Relaxed structures: Pm-3m CuAu3(110) on Pm-3n W(110)

3 cells of CuAu3(110) on 2 of W(110), with [1-11] along [1-10]; the film is strained by +2.9% and +2.9% in the plane and −2.4% along its normal. The learned potential PET-MAD placed the film on the substrate, for up to three pairs of terminations. DFT then relaxed up to 6 Å on each side of the interface, with the rest of the substrate held and the rest of the film rigid, and the same atoms of each slab alone.

The interface (45 Au, 15 Cu and 64 W atoms), relaxed in r2SCAN+rVV10:
124
Lattice="0 7.1235 0 -10.0741 0 0 0 0 40.96" pbc="T T F"
W -10.065 6.944 6.722
W -5.028 6.944 6.722
W -7.542 6.503 7.4
W -2.505 6.503 7.4
W -10.064 4.253 7.584
W -5.027 4.253 7.584
W -8.809 1.752 8.419
W -6.291 1.754 8.42
W -3.772 1.752 8.419
W -1.254 1.754 8.42
W -7.553 4.447 9.002
W -2.516 4.447 9.002
W -10.069 6.198 9.125
W -5.032 6.198 9.125
W -10.072 3.551 10.098
W -5.035 3.551 10.098
W -7.553 7.099 10.07
W -2.516 7.099 10.07
W -7.557 2.703 10.942
W -2.52 2.703 10.942
W -5.039 0.864 10.962
W -0.002 0.864 10.962
W -8.813 5.332 11.81
W -6.297 5.334 11.812
W -3.776 5.332 11.81
W -1.26 5.334 11.812
W -7.556 0.89 12.716
W -2.519 0.89 12.716
W -5.037 2.671 12.716
W 0 2.671 12.716
W -5.037 0 13.607
W 0 0 13.607
W -7.556 3.562 13.607
W -2.519 3.562 13.607
W -5.037 4.452 14.497
W 0 4.452 14.497
W -7.556 6.233 14.497
W -2.519 6.233 14.497
W -8.819 1.762 15.4
W -6.302 1.762 15.4
W -3.78 1.765 15.41
W -1.264 1.767 15.409
W -7.561 4.453 16.259
W -2.524 4.459 16.278
W -5.038 6.233 16.303
W -0.011 6.236 16.309
W -5.038 3.557 17.163
W -0.012 3.561 17.161
W -7.565 7.099 17.185
W -2.531 7.113 17.221
W -7.568 2.674 18.034
W -5.041 0.913 18.082
W -0.021 0.916 18.098
W -2.52 2.675 18.068
W -8.804 5.257 18.904
W -6.31 5.266 18.902
W -3.764 5.294 18.932
W -1.272 5.301 18.935
W -7.542 0.897 19.761
W -5.049 2.8 19.788
W -0.009 2.808 19.82
W -2.527 0.963 19.889
W -2.482 3.378 20.748
Au -5.093 7.121 20.727
Au -10.011 0.066 20.75
W -7.56 3.306 20.751
Cu -7.591 5.844 21.151
Cu -10.073 4.762 21.547
Au -2.471 5.949 21.527
Au -5.187 4.577 21.886
Cu -4.239 2.026 22.188
Au -7.221 0.809 22.509
Au -9.528 2.438 22.578
Au -1.865 1.238 22.753
Au -7.962 4.636 23.319
Au -2.528 4.007 23.436
Au -9.731 6.788 23.526
Au -4.367 6.779 23.45
Au -6.061 2.791 23.814
Cu -1.948 6.404 24.749
Cu -8.425 1.766 24.917
Au -3.533 1.916 24.933
Au -0.118 4.123 24.899
Cu -4.796 4.616 24.901
Au -6.782 6.578 24.908
Au -0.916 1.651 25.953
Au -7.625 4.171 26.149
Au -9.289 6.532 26.236
Au -6.001 1.792 26.297
Au -2.536 4.183 26.263
Au -4.227 6.692 26.252
Au -8.49 1.861 27.588
Cu -3.453 1.861 27.588
Au -5.132 4.236 27.588
Cu -0.095 4.236 27.588
Cu -6.811 6.61 27.588
Au -1.774 6.61 27.588
Au -5.972 1.861 28.969
Au -0.935 1.861 28.969
Au -7.651 4.236 28.969
Au -2.614 4.236 28.969
Au -9.33 6.61 28.969
Au -4.293 6.61 28.969
Au -3.419 1.817 30.331
Cu -8.536 1.924 30.337
Au -0.061 4.191 30.331
Cu -5.177 4.299 30.337
Au -6.777 6.566 30.331
Cu -1.819 6.673 30.337
Au -6.039 1.962 31.603
Au -2.681 4.336 31.603
Au -9.397 6.71 31.603
Au -0.994 1.955 31.984
Au -7.71 4.329 31.984
Au -4.353 6.704 31.984
Cu -3.47 1.893 33.006
Cu -0.112 4.268 33.006
Cu -6.828 6.642 33.006
Au -8.471 1.844 33.064
Au -5.112 4.218 33.064
Au -1.754 6.593 33.064
Au -5.783 1.603 34.218
Au -2.425 3.978 34.218
Au -9.141 6.352 34.218

The strained slab of Pm-3m CuAu3(110) alone (45 Au and 15 Cu atoms), relaxed in r2SCAN+rVV10:
60
Lattice="0 7.1235 0 -10.0741 0 0 0 0 26.88" pbc="T T F"
Au -5.823 1.627 6.881
Au -2.465 3.999 6.883
Au -9.185 6.379 6.881
Au -8.513 1.861 7.98
Cu -3.5 1.89 8.031
Au -5.153 4.231 7.98
Cu -0.143 4.271 8.033
Cu -6.862 6.647 8.034
Au -1.799 6.61 7.979
Au -1.048 1.975 9.006
Au -7.763 4.349 9.005
Au -4.408 6.721 9.006
Au -6.078 1.988 9.491
Au -2.719 4.364 9.491
Au -9.437 6.737 9.49
Au -3.432 1.803 10.696
Cu -8.535 1.903 10.693
Au -0.072 4.177 10.697
Cu -5.176 4.278 10.693
Au -6.79 6.551 10.697
Cu -1.819 6.654 10.693
Au -0.894 1.79 11.953
Au -7.609 4.164 11.953
Au -4.252 6.539 11.953
Au -5.941 1.786 12.126
Au -2.583 4.161 12.126
Au -9.299 6.535 12.125
Au -8.508 1.86 13.418
Cu -3.471 1.86 13.418
Au -5.15 4.234 13.418
Cu -0.113 4.234 13.418
Cu -6.829 6.609 13.418
Au -1.792 6.609 13.418
Au -5.99 1.86 14.798
Au -0.953 1.86 14.798
Au -7.669 4.234 14.798
Au -2.632 4.234 14.798
Au -9.348 6.609 14.798
Au -4.311 6.609 14.798
Au -3.437 1.815 16.16
Cu -8.553 1.922 16.166
Au -0.079 4.19 16.16
Cu -5.195 4.297 16.166
Au -6.795 6.564 16.16
Cu -1.837 6.671 16.166
Au -6.057 1.96 17.432
Au -2.699 4.334 17.432
Au -9.415 6.709 17.432
Au -1.012 1.953 17.813
Au -7.728 4.327 17.813
Au -4.37 6.702 17.813
Cu -3.488 1.891 18.836
Cu -0.13 4.266 18.836
Cu -6.846 6.641 18.836
Au -8.489 1.842 18.893
Au -5.13 4.217 18.893
Au -1.772 6.591 18.893
Au -5.8 1.601 20.047
Au -2.442 3.976 20.047
Au -9.159 6.351 20.047

The interface (45 Au, 15 Cu and 64 W atoms), relaxed in r2SCAN+rVV10:
124
Lattice="0 7.1235 0 -10.0741 0 0 0 0 40.32" pbc="T T F"
W -8.806 1.779 6.614
W -6.287 1.777 6.613
W -3.769 1.779 6.614
W -1.25 1.777 6.613
W -7.557 4.515 7.301
W -2.52 4.515 7.301
W -10.07 6.162 7.302
W -5.033 6.162 7.302
W -5.037 3.604 8.086
W 0 3.604 8.086
W -7.551 7.077 8.085
W -2.514 7.077 8.085
W -5.037 0.848 9.072
W 0 0.848 9.072
W -7.555 2.713 9.073
W -2.518 2.713 9.073
W -8.815 5.341 9.944
W -6.296 5.343 9.946
W -3.778 5.341 9.944
W -1.259 5.343 9.946
W -7.556 0.884 10.823
W -2.519 0.884 10.823
W -5.038 2.677 10.823
W -0.001 2.677 10.823
W -5.037 0 11.72
W 0 0 11.72
W -7.556 3.562 11.72
W -2.519 3.562 11.72
W -5.037 4.452 12.611
W 0 4.452 12.611
W -7.556 6.233 12.611
W -2.519 6.233 12.611
W -8.815 1.781 13.501
W -6.296 1.781 13.501
W -3.778 1.781 13.501
W -1.259 1.781 13.501
W -7.556 4.452 14.392
W -2.519 4.452 14.392
W -5.037 6.233 14.392
W 0 6.233 14.392
W -2.517 0.007 15.286
W -10.073 3.554 15.276
W -5.033 3.558 15.28
W -7.556 7.119 15.278
W -5.029 0.892 16.206
W -0.005 0.898 16.229
W -7.549 2.661 16.201
W -2.514 2.66 16.213
W -6.299 5.332 17.044
W -8.817 5.306 17.057
W -1.265 5.338 17.06
W -3.783 5.366 17.058
W -7.553 0.82 17.911
W -5.023 2.718 17.948
W -2.533 0.847 17.993
W -10.053 2.768 17.967
W -2.562 3.61 18.843
W -5.055 0.02 18.912
W -7.57 3.523 18.912
W -0.019 7.043 18.877
W -5.061 4.645 19.678
W -7.562 6.005 19.655
W -0.048 4.621 19.798
W -2.568 6.098 19.759
Au -1.087 1.959 20.372
Au -8.472 1.302 20.505
Cu -3.504 1.378 20.575
Au -5.874 2.123 20.595
Cu -7.193 4.232 21.446
Au -2.985 3.967 21.491
Cu -0.622 6.825 21.485
Au -5.587 6.628 21.636
Au -9.271 3.128 22.189
Au -8.366 6.347 22.447
Au -3.044 6.698 22.63
Au -1.742 2.045 23.012
Au -5.202 4.179 22.974
Au -0.898 4.857 23.049
Au -6.97 1.629 23.071
Au -4.331 1.799 24.213
Au -7.686 4.324 24.287
Cu -5.819 6.622 24.304
Cu -2.948 4.196 24.398
Cu -9.237 2.084 24.524
Au -0.683 7.085 24.471
Au -8.261 6.782 25.532
Au -3.364 6.711 25.579
Au -6.733 2.067 25.747
Au -1.826 2.115 25.737
Au -5.17 4.402 25.718
Au -0.048 4.509 25.69
Au -9.282 2.078 27.061
Cu -4.245 2.078 27.061
Cu -7.603 4.452 27.061
Au -2.566 4.452 27.061
Au -5.924 6.827 27.061
Cu -0.887 6.827 27.061
Au -6.764 2.078 28.441
Au -1.727 2.078 28.441
Au -5.085 4.452 28.441
Au -0.048 4.452 28.441
Au -8.443 6.827 28.441
Au -3.406 6.827 28.441
Cu -9.327 2.015 29.809
Au -4.211 2.122 29.803
Cu -2.611 4.389 29.809
Au -7.569 4.497 29.803
Cu -5.969 6.764 29.809
Au -0.853 6.871 29.803
Au -6.831 1.978 31.076
Au -0.115 4.352 31.076
Au -3.473 6.727 31.076
Au -1.786 1.985 31.456
Au -5.144 4.359 31.456
Au -8.502 6.734 31.456
Cu -4.262 2.046 32.479
Au -9.262 2.095 32.536
Cu -7.62 4.42 32.479
Au -2.546 4.47 32.536
Au -5.904 6.844 32.536
Cu -0.904 6.795 32.479
Au -6.575 2.336 33.69
Au -9.933 4.71 33.69
Au -3.216 7.085 33.69

The interface (45 Au, 15 Cu and 64 W atoms), relaxed in r2SCAN+rVV10:
124
Lattice="0 7.1235 0 -10.0741 0 0 0 0 40.32" pbc="T T F"
W -10.065 6.944 6.617
W -5.028 6.944 6.617
W -7.542 6.503 7.295
W -2.505 6.503 7.295
W -10.064 4.253 7.479
W -5.027 4.253 7.479
W -8.809 1.752 8.314
W -6.291 1.754 8.315
W -3.772 1.752 8.314
W -1.254 1.754 8.315
W -7.553 4.447 8.897
W -2.516 4.447 8.897
W -10.069 6.198 9.02
W -5.032 6.198 9.02
W -10.072 3.551 9.993
W -5.035 3.551 9.993
W -7.553 7.099 9.965
W -2.516 7.099 9.965
W -7.557 2.703 10.837
W -2.52 2.703 10.837
W -5.039 0.864 10.857
W -0.002 0.864 10.857
W -8.813 5.332 11.705
W -6.297 5.334 11.707
W -3.776 5.332 11.705
W -1.26 5.334 11.707
W -7.556 0.89 12.611
W -2.519 0.89 12.611
W -5.037 2.671 12.611
W 0 2.671 12.611
W -5.037 0 13.502
W 0 0 13.502
W -7.556 3.562 13.502
W -2.519 3.562 13.502
W -5.037 4.452 14.392
W 0 4.452 14.392
W -7.556 6.233 14.392
W -2.519 6.233 14.392
W -8.813 1.763 15.304
W -6.297 1.769 15.3
W -3.776 1.761 15.3
W -1.26 1.764 15.302
W -7.553 4.459 16.165
W -2.515 4.457 16.158
W -5.042 6.232 16.199
W 0 6.226 16.198
W -10.07 3.559 17.066
W -5.033 3.563 17.057
W -7.561 7.109 17.113
W -2.519 7.103 17.112
W -7.544 2.672 17.949
W -2.514 2.669 17.931
W -10.072 0.908 17.961
W -5.039 0.913 17.954
W -8.788 5.272 18.826
W -6.3 5.291 18.814
W -3.75 5.269 18.812
W -1.266 5.279 18.821
W -5.026 2.75 19.704
W -0.005 2.719 19.705
W -7.576 0.978 19.771
W -2.513 0.959 19.754
Au -0.023 0.04 20.621
Au -5.036 0.084 20.595
W -7.516 3.41 20.59
W -2.51 3.376 20.596
Au -7.59 6.066 21.501
Au -2.553 6.055 21.502
Au -10.047 4.546 21.633
Au -5.077 4.538 21.654
Cu -3.452 1.473 22.316
Au -8.892 1.798 22.437
Cu -7.488 4.059 23.142
Cu -0.481 6.622 23.125
Au -2.516 3.838 23.22
Au -5.474 6.87 23.257
Au -1.311 1.668 24.202
Au -2.972 6.471 24.25
Au -8.174 6.578 24.198
Au -6.696 1.902 24.269
Au -9.906 4.079 24.3
Au -4.989 4.22 24.336
Cu -9.057 1.753 25.645
Au -3.998 1.772 25.589
Au -0.585 6.533 25.749
Cu -2.322 4.144 25.802
Au -7.393 4.204 25.773
Cu -5.676 6.6 25.798
Au -6.513 1.796 27.034
Au -1.476 1.796 27.034
Au -9.871 4.171 27.034
Au -4.834 4.171 27.034
Au -8.192 6.545 27.034
Au -3.155 6.545 27.034
Au -9.031 1.796 28.414
Cu -3.994 1.796 28.414
Cu -7.352 4.171 28.414
Au -2.315 4.171 28.414
Au -5.673 6.545 28.414
Cu -0.636 6.545 28.414
Au -6.522 1.78 29.816
Au -1.464 1.812 29.815
Au -9.88 4.155 29.816
Au -4.822 4.186 29.815
Au -3.164 6.529 29.816
Au -8.181 6.561 29.815
Cu -9.034 1.799 31.083
Au -3.991 1.796 31.06
Au -7.349 4.17 31.06
Cu -2.318 4.173 31.083
Cu -5.676 6.548 31.083
Au -0.633 6.545 31.06
Au -6.471 1.841 32.706
Au -1.498 1.751 32.705
Au -4.856 4.125 32.705
Au -9.829 4.216 32.706
Au -8.214 6.5 32.705
Au -3.114 6.59 32.706
Cu -3.983 1.8 33.614
Cu -7.341 4.174 33.614
Cu -0.625 6.548 33.614
Au -9.022 1.796 33.675
Au -2.306 4.171 33.675
Au -5.664 6.545 33.675

The strained slab of Pm-3m CuAu3(110) alone (45 Au and 15 Cu atoms), relaxed in r2SCAN+rVV10:
60
Lattice="0 7.1235 0 -10.0741 0 0 0 0 25.6" pbc="T T F"
Au -1.504 1.729 6.782
Au -6.444 1.848 6.783
Au -4.87 4.087 6.785
Au -9.803 4.229 6.783
Au -8.221 6.463 6.784
Au -3.081 6.617 6.785
Au -9.012 1.784 8.029
Cu -3.976 1.791 7.994
Cu -7.337 4.157 7.993
Au -2.297 4.168 8.026
Au -5.652 6.532 8.028
Cu -0.616 6.541 7.99
Au -6.505 1.769 9.484
Au -1.448 1.804 9.484
Au -9.864 4.144 9.484
Au -4.802 4.176 9.485
Au -3.148 6.519 9.485
Au -8.161 6.55 9.485
Cu -9.014 1.787 10.816
Au -3.977 1.786 10.814
Au -7.334 4.16 10.813
Cu -2.296 4.163 10.816
Cu -5.657 6.535 10.816
Au -0.618 6.536 10.812
Au -6.496 1.786 12.199
Au -1.459 1.786 12.199
Au -9.854 4.161 12.199
Au -4.817 4.161 12.199
Au -8.175 6.535 12.199
Au -3.138 6.535 12.199
Au -9.015 1.786 13.579
Cu -3.978 1.786 13.579
Cu -7.336 4.161 13.579
Au -2.299 4.161 13.579
Au -5.657 6.535 13.579
Cu -0.62 6.535 13.579
Au -6.506 1.77 14.981
Au -1.448 1.802 14.98
Au -9.864 4.145 14.981
Au -4.806 4.176 14.98
Au -3.147 6.519 14.981
Au -8.164 6.551 14.98
Cu -9.018 1.789 16.248
Au -3.974 1.786 16.225
Au -7.332 4.16 16.225
Cu -2.302 4.163 16.248
Cu -5.66 6.538 16.248
Au -0.616 6.535 16.225
Au -1.482 1.741 17.87
Au -6.455 1.831 17.871
Au -4.84 4.115 17.87
Au -9.813 4.206 17.871
Au -8.198 6.49 17.87
Au -3.097 6.58 17.871
Au -9.005 1.786 18.84
Cu -3.966 1.789 18.779
Cu -7.324 4.164 18.779
Au -2.289 4.161 18.84
Au -5.647 6.535 18.84
Cu -0.608 6.538 18.779
